Relaxed crystal structures

Li6CuGa2 (R-3m), relaxed in r2SCAN:
{"group": "R-3m", "cell": {"a": 7.706, "c": 7.603}, "sites": [["Li", "18f", 0.3318, 0, 0], ["Cu", "3b", 0, 0, 0.5], ["Ga", "6c", 0, 0, 0.175]]}

Li6PdZn2 (R-3m), relaxed in r2SCAN:
{"group": "R-3m", "cell": {"a": 7.702, "c": 7.735}, "sites": [["Li", "18f", 0.3373, 0, 0], ["Pd", "3b", 0, 0, 0.5], ["Zn", "6c", 0, 0, 0.1671]]}

Li6AgCd2 (R-3m), relaxed in r2SCAN:
{"group": "R-3m", "cell": {"a": 8.015, "c": 8.44}, "sites": [["Li", "18f", 0.3345, 0, 0], ["Ag", "3b", 0, 0, 0.5], ["Cd", "6c", 0, 0, 0.1695]]}

Li6Pd2Si (R-3m), relaxed in r2SCAN:
{"group": "R-3m", "cell": {"a": 7.464, "c": 7.68}, "sites": [["Li", "18f", 0.3316, 0, 0], ["Pd", "6c", 0, 0, 0.1782], ["Si", "3b", 0, 0, 0.5]]}

Li6MgGa2 (R-3m), relaxed in r2SCAN:
{"group": "R-3m", "cell": {"a": 7.928, "c": 8.137}, "sites": [["Li", "18f", 0.3264, 0, 0], ["Mg", "3b", 0, 0, 0.5], ["Ga", "6c", 0, 0, 0.1621]]}
